Relaxed structures from a DFT study of self-trapped holes (a peroxide at charge +2) in amorphous InGaZnO4 (cooled at 270 K/ps)

They can include metastable forms and reference structures, such as a clean host or a free molecule. Learned potentials proposed many of the starting structures, and made any amorphous part.

A periodic cell (24 Ga, 24 In, 96 O and 24 Zn atoms), relaxed in r2SCAN:
168
Lattice="12.8664 0 0 0 12.8664 0 0 0 12.8664" pbc="T T T"
Zn 2.327 5.499 0.007
O 0.54 6.222 0.062
O 4.027 6.258 0.068
O 11.224 11.603 0.168
O 6.662 6.835 0.405
O 9.681 6.676 0.653
Zn 9.622 10.618 0.76
O 11.58 4.228 0.904
Ga 3.039 9.116 0.948
Zn 9.085 3.039 1.004
O 3.804 10.844 0.984
Zn 10.803 0.447 1.078
O 5.079 1.181 1.105
Zn 8.06 8.009 1.113
In 0.008 10.18 1.33
O 8.172 11.753 1.274
In 3.519 2.657 1.401
Ga 0.201 3.218 1.398
O 1.936 4.102 1.45
O 12.525 1.388 1.464
O 5.245 3.979 1.494
O 2.361 0.869 1.675
O 7.895 1.661 1.686
Ga 10.587 5.549 1.803
Zn 5.092 6.278 1.808
Zn 4.068 12.602 1.881
O 4.293 8.28 2.035
O 1.541 8.808 1.981
Zn 6.239 2.373 2.242
O 10.917 9.854 2.207
O 9.232 4.43 2.458
Zn 8.284 12.862 2.786
O 0.387 11.603 2.95
O 10.302 0.136 2.987
O 11.277 6.705 3.032
O 8.244 8.492 2.952
In 4.87 10.075 2.962
In 0.814 0.878 3.191
O 3.697 5.798 3.167
Ga 2.175 4.591 3.288
O 0.524 3.219 3.436
O 6.617 6.165 3.375
Zn 11.33 11.446 3.387
O 5.322 12.026 3.38
Ga 7.876 4.798 3.639
In 2.61 7.699 3.618
In 10.209 8.499 3.61
O 3.46 3.193 3.698
O 1.183 6.073 3.714
O 6.654 3.384 3.835
Zn 4.986 4.646 4.105
Ga 6.984 7.855 4.153
Zn 1.819 11.168 4.25
O 3.172 9.907 4.254
Ga 12.43 6.581 4.489
O 5.668 9.028 4.53
O 8.042 0.583 4.586
O 2.295 0.385 4.689
O 12.322 0.991 4.854
O 10.818 10.357 4.914
In 10.169 0.933 4.969
O 0.362 8.24 5.032
Zn 3.604 1.832 5.102
Ga 12.492 3.175 5.117
O 10.623 2.966 5.209
Zn 7.155 2.233 5.285
In 6.274 12.205 5.28
O 8.381 4.958 5.429
O 10.627 7.643 5.445
O 12.289 5.09 5.628
O 3.263 7.488 5.605
O 5.467 1.218 5.677
O 7.566 10.73 5.749
O 7.647 7.57 5.817
Ga 12.316 9.67 5.771
O 0.744 11.087 5.87
O 5.568 4.9 5.952
In 4.156 9.299 6.151
Zn 9.417 10.857 6.162
In 0.933 0.411 6.306
Ga 9.509 3.87 6.382
O 0.824 2.562 6.459
Ga 7.039 5.964 6.574
Zn 1.692 7.806 6.566
O 8.352 2.495 6.829
Ga 9.415 7.632 6.844
O 9.823 12.694 6.788
O 3.609 2.584 6.95
O 5.045 11.141 7.08
Ga 4.534 4.336 7.365
Ga 12.107 5.608 7.403
O 9.162 9.395 7.538
O 5.52 8.573 7.643
O 12.215 9.81 7.584
In 7.001 9.984 7.596
O 2.369 9.408 7.653
In 5.396 1.434 7.788
Ga 1.91 3.201 7.815
O 10.553 4.405 7.81
O 8.423 6.327 7.785
O 0.618 6.855 7.784
O 7.17 0.181 7.917
O 2.848 4.816 7.902
Ga 1.049 10.841 7.885
Ga 8.811 1.119 8.022
O 10.902 6.977 8.066
O 2.462 12.245 8.061
O 0.129 12.614 8.072
O 5.829 5.896 8.248
Zn 11.172 12.481 8.157
O 10.778 1.609 8.477
O 0.192 4.291 8.494
O 5.584 3.335 8.587
Ga 4.063 11.615 8.664
Ga 11.578 3.201 8.853
Ga 5.2 7.468 9.017
In 12.233 8.31 9.006
In 1.827 5.949 9.3
Zn 9.582 10.246 9.327
O 4.867 0.273 9.382
O 1.92 2.25 9.432
Ga 6.57 4.649 9.411
In 9.606 5.841 9.443
O 3.481 7.222 9.532
Zn 1.43 0.325 9.612
O 8.292 4.202 9.64
O 7.625 10.409 9.596
O 0.799 10.342 9.759
Zn 7.081 12.392 9.832
O 8.652 1.077 9.941
In 2.52 9.044 9.871
O 10.578 11.841 9.886
O 3.822 10.609 10.202
O 0.867 7.606 10.308
O 10.884 9.22 10.313
In 10.718 1.022 10.74
O 11.274 3.192 10.658
O 5.839 8.095 10.654
O 11.211 6.151 10.822
O 8.609 7.117 10.839
Zn 8.281 2.752 10.907
O 12.723 0.28 10.967
O 1.708 4.783 11.012
O 5.794 5.228 10.979
Zn 7.601 8.918 10.958
Ga 2.166 2.989 11.104
In 12.182 10.973 11.172
O 2.716 0.259 11.44
In 4.748 0.845 11.47
O 6.516 2.051 11.57
O 6.317 12.263 11.612
In 12.372 4.681 11.733
Ga 5.382 6.837 11.888
In 10.427 7.887 11.898
Zn 2.93 11.188 11.908
O 3.779 2.826 12.021
O 2.451 8.76 12.12
Ga 0.799 7.838 12.164
Zn 8.225 5.871 12.31
O 0.81 2.704 12.384
In 5.839 3.783 12.431
O 8.084 4.003 12.513
O 9.676 1.371 12.602
O 12.248 8.932 12.552
O 8.772 9.197 12.579
O 1.075 11.26 12.7
In 7.592 0.429 12.839
In 0.999 0.529 12.768

A periodic cell (24 Ga, 24 In, 96 O and 24 Zn atoms), relaxed in r2SCAN:
168
Lattice="12.8664 0 0 0 12.8664 0 0 0 12.8664" pbc="T T T"
Zn 2.361 5.596 0.134
O 0.572 6.353 0.122
O 3.867 6.828 0.134
O 6.632 6.866 0.5
O 9.67 6.822 0.78
Ga 3.407 8.726 0.784
O 4.066 10.596 0.844
O 11.593 4.336 0.9
Zn 5.506 12.038 0.937
Zn 10.717 0.554 1.062
O 5.255 1.2 1.137
Zn 9.128 3.15 1.148
O 7.581 11.883 1.093
Zn 7.951 8.178 1.199
In 3.608 2.532 1.432
Ga 0.217 3.246 1.361
O 5.272 4.044 1.426
O 2.022 4.11 1.393
O 12.397 1.45 1.482
In 0.328 10.033 1.525
O 2.15 1.096 1.586
O 7.978 1.705 1.641
Ga 10.612 5.613 1.831
Zn 5.232 6.273 1.938
O 1.842 8.618 1.864
Zn 6.31 2.422 2.263
O 4.494 8.268 2.291
O 11.253 9.758 2.259
O 9.232 4.556 2.531
Zn 8.066 12.793 2.694
O 10.171 12.853 2.861
In 4.597 10.242 3.021
O 11.288 6.714 3.103
O 8.185 8.614 3.052
O 0.419 11.61 3.059
In 0.845 0.883 3.19
Ga 2.219 4.522 3.246
O 3.773 5.735 3.174
Zn 11.338 11.393 3.327
O 5.636 11.979 3.26
O 0.534 3.306 3.351
O 6.648 6.313 3.508
In 10.201 8.524 3.485
In 2.739 7.647 3.611
O 3.51 3.146 3.708
Ga 7.885 4.928 3.723
O 1.288 6.055 3.682
O 6.694 3.473 3.84
Zn 4.968 4.579 4.201
Ga 6.876 8.039 4.266
O 2.973 9.998 4.324
Ga 12.559 6.525 4.425
O 8.058 0.552 4.512
Zn 1.618 11.26 4.623
O 5.665 9.348 4.679
O 2.223 0.421 4.807
In 10.147 0.983 4.758
O 12.299 1.149 4.805
O 10.684 10.397 4.908
Ga 12.478 3.212 5.025
O 0.278 8.217 5.043
O 10.56 3.029 5.053
Zn 3.559 1.827 5.178
Zn 7.137 2.144 5.172
In 6.044 12.073 5.284
O 8.421 5.105 5.497
O 10.546 7.785 5.463
O 12.27 5.107 5.595
O 3.245 7.539 5.625
O 5.503 1.192 5.726
Ga 11.799 9.224 5.846
O 5.576 4.944 6.019
O 7.487 7.713 6.001
O 1.032 2.791 6.228
In 4.021 9.408 6.184
O 7.524 11.061 6.206
Zn 9.403 11.053 6.184
O 0.385 11.45 6.153
Ga 9.504 3.858 6.326
In 0.838 0.656 6.445
Zn 1.616 7.79 6.546
O 9.899 0.059 6.749
Ga 7.031 5.98 6.676
O 8.268 2.528 6.754
Ga 9.465 7.551 6.932
O 4.539 11.387 6.862
O 3.649 2.621 6.985
Ga 4.534 4.327 7.406
Ga 12.172 5.458 7.423
O 9.285 9.355 7.488
In 7.146 9.546 7.489
O 2.262 9.457 7.591
O 12.163 9.54 7.574
O 10.638 4.178 7.738
In 5.478 1.497 7.825
Ga 1.88 3.272 7.834
O 0.614 6.8 7.804
O 5.315 8.757 7.772
Ga 0.837 10.685 7.824
Ga 8.724 1.14 7.899
O 2.872 4.869 7.911
O 8.453 6.318 7.866
Zn 11.264 0.018 8.149
O 10.928 6.826 8.054
O 12.546 1.401 8.191
O 1.864 12.383 8.162
O 5.905 5.96 8.357
O 7.194 0.382 8.48
Ga 3.67 11.783 8.496
O 5.609 3.401 8.636
O 0.232 4.226 8.556
Ga 11.591 2.939 8.879
Ga 5.163 7.502 9.058
O 4.48 0.409 9.192
O 10.009 1.639 9.17
In 12.147 8.17 9.165
In 1.854 5.972 9.315
Zn 9.599 10.259 9.255
O 2.056 2.37 9.503
Ga 6.59 4.652 9.543
In 9.727 5.745 9.524
O 3.451 7.285 9.539
O 7.619 10.177 9.513
O 10.82 11.707 9.514
Zn 1.265 0.559 9.75
O 0.66 10.283 9.695
O 8.319 4.21 9.763
In 2.492 9.111 9.824
O 3.643 10.772 10.042
Zn 6.952 11.995 10.09
O 0.923 7.637 10.332
O 10.809 9.251 10.393
O 11.09 3.719 10.519
O 5.82 8.079 10.704
O 11.339 6.443 10.829
O 8.664 7.034 10.909
Zn 7.638 8.75 10.871
O 12.608 0.267 10.997
In 10.423 0.398 10.952
Zn 9.237 3.187 11.132
O 1.799 4.928 11.108
O 5.695 5.219 11.089
In 4.533 0.965 11.212
Ga 2.149 3.122 11.173
O 8.518 12.381 11.221
O 6.463 2.057 11.285
In 12.243 10.89 11.264
O 2.557 0.23 11.456
In 12.422 4.863 11.737
O 5.811 12.291 11.763
Ga 5.384 6.84 11.954
In 10.417 8.002 12.029
Zn 2.882 11.175 12.011
O 3.752 2.816 12.057
O 2.421 9.024 12.068
Ga 0.854 7.94 12.17
O 0.661 2.839 12.309
In 5.958 3.656 12.418
O 9.726 1.758 12.483
Zn 8.223 5.956 12.466
In 7.494 0.761 12.601
O 8.126 4.084 12.611
O 12.299 9.033 12.588
O 8.615 9.223 12.564
O 10.787 11.861 12.681
In 0.901 0.604 12.787
Zn 8.966 11.092 12.777
O 0.929 11.331 12.842

A periodic cell (24 Ga, 24 In, 96 O and 24 Zn atoms), relaxed in r2SCAN:
168
Lattice="12.8664 0 0 0 12.8664 0 0 0 12.8664" pbc="T T T"
Zn 2.358 5.601 0.106
O 3.879 6.804 0.172
Zn 5.941 11.101 0.155
O 6.634 6.813 0.558
O 9.707 6.748 0.732
Ga 3.422 8.636 0.761
O 4.479 10.21 0.846
O 11.678 4.407 0.888
O 7.594 11.784 0.897
Zn 10.716 0.655 0.991
Zn 7.994 8.159 1.149
O 12.469 1.472 1.442
O 7.193 1.663 1.362
In 3.436 2.603 1.425
Ga 0.216 3.302 1.398
In 0.235 10.052 1.431
O 2.256 0.965 1.545
O 5.045 3.954 1.468
O 2.009 4.227 1.48
O 1.793 8.698 1.74
Zn 8.205 3.189 1.823
Ga 10.614 5.578 1.865
Zn 5.261 6.446 2.118
O 11.211 9.693 2.236
Zn 7.358 0.014 2.549
O 4.299 8.147 2.478
O 10.254 0.036 2.737
O 9.24 4.591 2.676
O 8.125 8.871 2.848
In 4.794 10.229 2.959
O 0.436 11.566 3.005
In 0.847 0.829 3.13
O 11.262 6.721 3.135
Zn 11.284 11.377 3.2
O 5.681 12.072 3.278
O 0.56 3.301 3.358
Ga 2.241 4.563 3.37
Zn 5.164 3.933 3.501
O 3.985 5.538 3.5
O 6.796 6.435 3.452
O 3.424 2.961 3.644
In 10.131 8.556 3.607
O 7.012 3.499 3.716
In 2.451 7.979 3.651
O 1.333 6.126 3.785
Ga 7.961 5.103 3.923
Ga 7.113 8.156 4.33
O 3.145 10.021 4.286
O 8.042 0.456 4.361
Ga 12.521 6.642 4.519
Zn 1.733 11.23 4.512
In 10.126 0.896 4.624
O 5.877 9.585 4.656
O 2.213 0.341 4.758
O 12.311 1.087 4.762
O 0.701 8.436 4.909
O 10.816 10.414 4.881
Zn 7.15 2.07 4.992
O 10.545 2.947 5.018
Ga 12.468 3.163 4.994
Zn 3.623 1.66 5.143
Zn 4.721 6.294 5.169
O 8.773 8.037 5.171
In 6.21 11.921 5.293
O 12.28 5.042 5.548
O 11.3 7.797 5.54
O 5.568 1.104 5.643
O 3.341 7.56 5.617
O 8.461 5.14 5.734
Ga 12.234 9.531 5.765
O 6.265 7.369 5.906
O 5.588 4.753 6.072
Zn 9.465 10.944 6.146
O 0.47 11.237 6.084
O 1.021 2.72 6.195
In 4.275 9.377 6.19
Ga 9.509 3.721 6.325
In 0.823 0.57 6.369
O 7.596 10.935 6.402
O 9.944 0.008 6.644
Zn 1.68 7.819 6.601
O 8.226 2.431 6.68
Ga 9.799 7.657 6.689
Ga 7.026 5.959 6.806
O 4.561 11.395 6.765
O 3.637 2.444 6.957
Ga 4.525 4.084 7.394
Ga 12.182 5.325 7.372
O 9.577 9.39 7.443
In 7.394 9.186 7.508
O 2.416 9.423 7.588
O 12.422 9.445 7.62
In 5.566 1.388 7.719
O 10.619 4.074 7.746
O 0.646 6.685 7.724
Ga 8.77 1.05 7.785
Ga 1.863 3.175 7.794
O 2.885 4.762 7.818
O 8.328 6.984 7.795
Ga 0.979 10.643 7.908
O 10.896 6.658 7.958
O 5.407 8.856 7.978
O 1.888 12.36 8.058
Zn 11.279 12.842 8.072
O 12.611 1.33 8.17
O 7.255 0.313 8.418
Ga 3.712 11.727 8.381
O 6.073 5.83 8.508
O 0.229 4.146 8.554
O 5.594 3.248 8.681
Ga 11.576 2.862 8.902
O 10.066 1.529 9.047
O 4.481 0.366 9.061
Ga 5.292 7.412 9.076
In 12.144 7.977 9.081
Zn 9.705 10.214 9.231
In 1.893 5.868 9.254
In 9.54 5.874 9.403
O 3.546 7.124 9.432
O 2.115 2.355 9.488
O 7.754 10.012 9.479
O 10.956 11.646 9.47
Zn 1.218 0.581 9.644
Ga 6.556 4.427 9.7
In 2.679 8.968 9.737
O 0.944 10.43 9.837
O 8.363 4.21 9.871
O 3.721 10.722 9.929
Zn 7.103 11.85 9.883
O 0.995 7.623 10.213
O 10.9 9.141 10.32
O 11.188 3.484 10.633
O 11.323 6.352 10.688
O 5.827 7.961 10.778
In 10.473 0.386 10.88
Zn 7.645 8.674 10.877
O 12.621 0.321 10.958
In 4.528 0.875 11.043
O 8.641 6.962 10.958
O 1.912 4.885 11.08
O 8.623 12.23 11.078
Ga 2.221 3.073 11.171
In 12.227 10.855 11.182
O 2.533 0.226 11.32
O 6.391 2.001 11.263
O 5.703 5.016 11.255
Zn 9.362 3.289 11.402
Zn 2.449 11.124 11.463
O 5.902 12.214 11.495
In 12.442 4.829 11.699
Ga 5.416 6.688 12.014
In 10.459 7.919 11.988
O 2.488 9.002 11.986
O 3.776 2.629 12.126
Ga 0.902 7.966 12.057
In 7.609 0.67 12.394
O 9.644 1.598 12.43
O 0.78 2.853 12.364
Zn 8.227 5.879 12.538
O 12.317 9.006 12.51
O 8.681 9.186 12.496
In 6.041 3.45 12.649
O 10.882 11.842 12.646
In 0.921 0.615 12.735
O 8.126 4.014 12.824
O 0.591 6.372 12.85
Zn 9.14 11.027 12.771
O 0.91 11.336 12.759

A periodic cell (24 Ga, 24 In, 96 O and 24 Zn atoms, charge +2), relaxed in r2SCAN:
168
Lattice="12.8664 0 0 0 12.8664 0 0 0 12.8664" pbc="T T T"
Zn 2.324 5.6 0.076
O 3.81 6.839 0.111
Zn 6.134 10.869 0.184
O 6.562 6.7 0.54
O 9.659 6.681 0.679
Ga 3.383 8.656 0.74
O 4.513 10.191 0.801
O 11.675 4.393 0.864
Zn 9.301 10.547 0.952
Zn 10.582 1.043 1.095
O 7.678 11.651 1.053
Zn 7.954 7.912 1.22
O 12.444 1.5 1.437
O 7.436 1.554 1.399
In 3.43 2.547 1.407
Ga 0.24 3.322 1.377
O 5.103 3.755 1.448
In 0.136 10.048 1.423
O 2.033 4.211 1.452
O 2.232 0.922 1.55
O 1.731 8.746 1.729
Zn 8.203 3.209 1.823
Ga 10.621 5.593 1.834
Zn 5.262 6.494 2.133
O 10.901 9.951 2.056
O 4.249 8.165 2.451
Zn 7.344 0.002 2.618
O 10.213 0.104 2.688
O 9.276 4.597 2.673
O 8.155 8.931 2.78
In 4.753 10.274 2.928
O 11.279 6.831 3.044
O 0.4 11.538 3.002
In 0.835 0.849 3.134
O 0.567 3.303 3.337
Ga 2.255 4.564 3.339
O 6.913 6.517 3.332
Zn 11.31 11.514 3.265
O 5.625 12.12 3.294
O 4.026 5.523 3.437
Zn 5.171 3.896 3.454
O 3.413 2.961 3.646
In 2.422 8.002 3.626
In 10.104 8.613 3.612
O 7.03 3.523 3.692
O 1.336 6.131 3.733
Ga 7.973 5.132 3.886
Ga 7.093 8.203 4.3
O 3.124 10.024 4.272
O 8.029 0.459 4.413
Ga 12.514 6.672 4.465
Zn 1.729 11.241 4.517
In 10.089 0.963 4.607
O 5.866 9.62 4.607
O 2.201 0.345 4.746
O 12.286 1.079 4.74
O 10.821 10.426 4.83
O 0.663 8.434 4.884
Zn 7.118 2.096 4.989
O 10.557 2.989 5.005
Ga 12.471 3.201 4.972
Zn 3.625 1.664 5.148
Zn 4.642 6.246 5.161
O 8.712 8.217 5.204
In 6.176 11.93 5.299
O 12.276 5.087 5.508
O 11.241 7.83 5.481
O 3.3 7.554 5.592
O 5.56 1.117 5.68
O 8.452 5.198 5.702
O 6.189 7.335 5.793
Ga 12.222 9.54 5.76
O 5.554 4.725 6.062
Zn 9.434 10.943 6.109
O 0.453 11.259 6.088
O 1.005 2.731 6.181
In 4.289 9.346 6.151
Ga 9.501 3.775 6.292
In 0.824 0.587 6.353
O 7.571 10.975 6.429
O 9.937 0.006 6.584
O 8.235 2.469 6.634
Zn 1.662 7.828 6.593
Ga 9.77 7.722 6.673
Ga 6.982 5.989 6.752
O 4.551 11.366 6.752
O 3.62 2.385 7.005
Ga 12.165 5.363 7.335
Ga 4.506 4.056 7.394
In 7.411 9.225 7.533
O 9.581 9.45 7.478
O 2.413 9.425 7.584
O 12.427 9.443 7.603
Ga 8.767 1.061 7.699
O 10.613 4.129 7.713
O 0.629 6.697 7.723
O 8.277 7.045 7.744
In 5.538 1.373 7.763
Ga 1.842 3.16 7.797
O 2.868 4.74 7.811
O 10.864 6.703 7.914
O 5.427 8.847 7.942
Ga 0.982 10.648 7.894
Zn 11.29 12.833 7.955
O 1.928 12.361 8.061
O 12.619 1.318 8.168
O 7.3 0.357 8.444
Ga 3.705 11.653 8.373
O 0.214 4.156 8.523
O 6.052 5.852 8.466
O 5.575 3.239 8.703
Ga 11.582 2.906 8.831
O 10.058 1.595 8.941
Ga 5.284 7.432 9.073
In 12.114 7.983 9.064
O 4.761 0.105 9.161
In 1.881 5.862 9.243
In 9.481 5.947 9.347
Zn 9.639 10.315 9.275
O 3.54 7.111 9.436
O 10.933 11.734 9.426
O 2.113 2.313 9.481
O 7.689 10.115 9.519
Zn 1.218 0.556 9.635
Ga 6.539 4.477 9.649
In 2.644 8.939 9.732
Zn 6.7 11.804 9.659
O 8.346 4.258 9.846
O 0.911 10.45 9.83
O 3.709 10.669 9.932
O 0.958 7.621 10.215
O 10.852 9.16 10.285
O 11.203 3.374 10.626
In 10.604 0.623 10.735
O 11.261 6.329 10.656
O 5.815 7.959 10.781
O 8.579 7.019 10.912
O 12.627 0.294 10.972
Zn 7.594 8.781 10.966
O 1.888 4.853 11.059
In 12.117 10.827 11.096
In 4.585 0.692 11.161
Ga 2.255 3.048 11.155
O 5.681 4.983 11.227
O 2.557 0.126 11.356
O 6.453 1.774 11.381
Zn 9.329 3.333 11.358
Zn 2.323 11.063 11.449
O 9.181 11.956 11.441
O 6.124 12.048 11.535
In 12.413 4.816 11.661
Ga 5.358 6.663 11.985
In 10.37 7.917 11.951
O 2.393 9.057 11.996
O 3.804 2.539 12.089
Ga 0.831 7.968 12.06
O 9.674 1.597 12.351
O 0.818 2.81 12.359
Zn 8.176 5.844 12.429
O 10.341 11.662 12.377
In 7.746 0.455 12.482
O 12.223 8.983 12.522
In 6.044 3.374 12.568
O 8.609 9.118 12.628
In 0.919 0.615 12.743
O 0.649 11.359 12.742
O 8.108 3.987 12.791
O 0.551 6.356 12.823

A periodic cell (24 Ga, 24 In, 96 O and 24 Zn atoms, charge +2), relaxed in HSE06:
168
Lattice="12.8664 0 0 0 12.8664 0 0 0 12.8664" pbc="T T T"
Zn 2.302 5.604 0.073
O 3.784 6.87 0.094
Zn 6.105 10.882 0.168
O 6.541 6.715 0.534
O 9.661 6.666 0.659
Ga 3.353 8.688 0.752
O 4.501 10.209 0.835
O 11.685 4.427 0.86
Zn 9.316 10.522 0.93
O 7.669 11.63 1.035
Zn 10.316 1.161 1.243
Zn 7.991 7.893 1.226
O 12.308 1.514 1.437
In 3.379 2.471 1.405
Ga 0.198 3.296 1.374
O 2.058 4.188 1.433
In 0.119 10.055 1.408
O 2.115 0.92 1.547
O 8.199 1.407 1.53
O 5.251 3.268 1.499
O 1.712 8.774 1.742
Zn 8.132 3.272 1.811
Ga 10.628 5.61 1.839
O 10.916 9.925 2.059
Zn 5.291 6.591 2.163
O 4.218 8.197 2.455
O 9.274 4.65 2.673
Zn 7.533 12.774 2.678
O 10.251 0.035 2.818
O 8.193 8.93 2.779
In 4.761 10.304 2.944
O 11.311 6.84 3.039
O 0.41 11.529 2.995
In 0.741 0.837 3.124
O 0.547 3.309 3.316
Ga 2.266 4.56 3.305
O 6.942 6.542 3.322
Zn 11.339 11.455 3.307
O 5.718 12.108 3.295
Zn 5.172 3.852 3.401
O 4.092 5.499 3.366
O 3.385 2.977 3.642
In 2.413 8.038 3.631
In 10.129 8.596 3.616
O 7.05 3.53 3.676
O 1.38 6.132 3.731
Ga 7.982 5.149 3.891
Ga 7.121 8.219 4.298
O 3.135 10.05 4.274
O 8.032 0.446 4.502
Ga 12.541 6.659 4.46
Zn 1.735 11.269 4.515
O 5.866 9.606 4.589
O 2.173 0.369 4.727
In 10.095 0.962 4.657
O 12.291 1.097 4.773
O 0.675 8.412 4.899
O 10.832 10.371 4.855
Zn 7.12 2.103 4.997
O 10.564 2.987 5.014
Ga 12.485 3.198 4.972
Zn 4.66 6.251 5.117
Zn 3.588 1.693 5.156
O 8.743 8.177 5.184
In 6.191 11.965 5.316
O 12.304 5.083 5.506
O 11.263 7.797 5.491
O 3.325 7.571 5.569
O 5.551 1.135 5.7
O 8.438 5.184 5.704
O 6.208 7.338 5.77
Ga 12.231 9.506 5.777
O 5.542 4.75 6.075
In 4.308 9.361 6.135
Zn 9.432 10.935 6.105
O 0.452 11.258 6.094
O 1.024 2.735 6.181
Ga 9.505 3.778 6.29
In 0.833 0.596 6.352
O 7.562 10.939 6.403
O 8.247 2.473 6.639
Zn 1.696 7.819 6.602
O 9.927 12.858 6.605
Ga 6.982 6.004 6.741
Ga 9.783 7.709 6.669
O 4.56 11.371 6.755
O 3.624 2.409 7.015
Ga 12.178 5.365 7.33
Ga 4.5 4.069 7.397
In 7.423 9.214 7.527
O 9.581 9.434 7.459
O 2.421 9.427 7.587
O 12.444 9.433 7.612
Ga 8.763 1.066 7.704
O 10.612 4.139 7.706
O 0.647 6.692 7.731
O 8.293 7.035 7.737
In 5.525 1.396 7.776
Ga 1.83 3.176 7.805
O 2.873 4.743 7.853
O 10.877 6.699 7.922
O 5.442 8.85 7.913
Ga 0.992 10.649 7.883
Zn 11.291 12.844 7.959
O 12.616 1.326 8.148
O 1.926 12.364 8.051
O 7.286 0.37 8.445
Ga 3.707 11.676 8.369
O 0.209 4.155 8.502
O 6.047 5.9 8.453
O 5.594 3.269 8.7
Ga 11.578 2.921 8.831
O 10.064 1.595 8.935
Ga 5.268 7.466 9.066
In 12.123 7.976 9.061
O 4.718 0.156 9.164
In 1.889 5.879 9.259
In 9.504 5.946 9.35
Zn 9.656 10.289 9.252
O 3.529 7.149 9.442
O 10.931 11.723 9.416
O 2.083 2.32 9.483
O 7.705 10.094 9.497
Zn 1.207 0.563 9.623
Ga 6.535 4.543 9.618
In 2.629 8.969 9.734
Zn 6.746 11.797 9.665
O 0.903 10.467 9.826
O 8.325 4.291 9.852
O 3.687 10.692 9.924
O 0.962 7.641 10.21
O 10.861 9.145 10.273
O 11.189 3.457 10.597
In 10.594 0.582 10.712
O 11.266 6.358 10.655
O 5.816 7.986 10.769
O 12.614 0.295 10.945
O 8.582 6.997 10.906
Zn 7.616 8.767 10.949
O 1.832 4.846 11.053
In 12.098 10.812 11.082
In 4.563 0.646 11.184
Ga 2.209 3.041 11.157
O 5.632 5.044 11.186
Zn 9.283 3.309 11.325
O 2.542 0.147 11.409
Zn 2.279 11.091 11.443
O 9.161 11.926 11.429
O 6.122 12.02 11.507
O 6.393 1.697 11.569
In 12.392 4.843 11.664
In 10.369 7.911 11.939
Ga 5.336 6.723 11.984
Ga 0.821 7.985 12.049
O 2.372 9.086 12.004
O 3.774 2.577 12.072
O 9.658 1.6 12.215
O 10.305 11.62 12.324
O 0.792 2.793 12.375
Zn 8.162 5.831 12.432
In 7.792 0.438 12.512
In 5.905 3.437 12.47
O 12.208 8.982 12.512
O 8.624 9.089 12.619
In 0.807 0.619 12.748
O 0.59 11.368 12.73
O 7.984 3.973 12.782
O 0.548 6.377 12.809
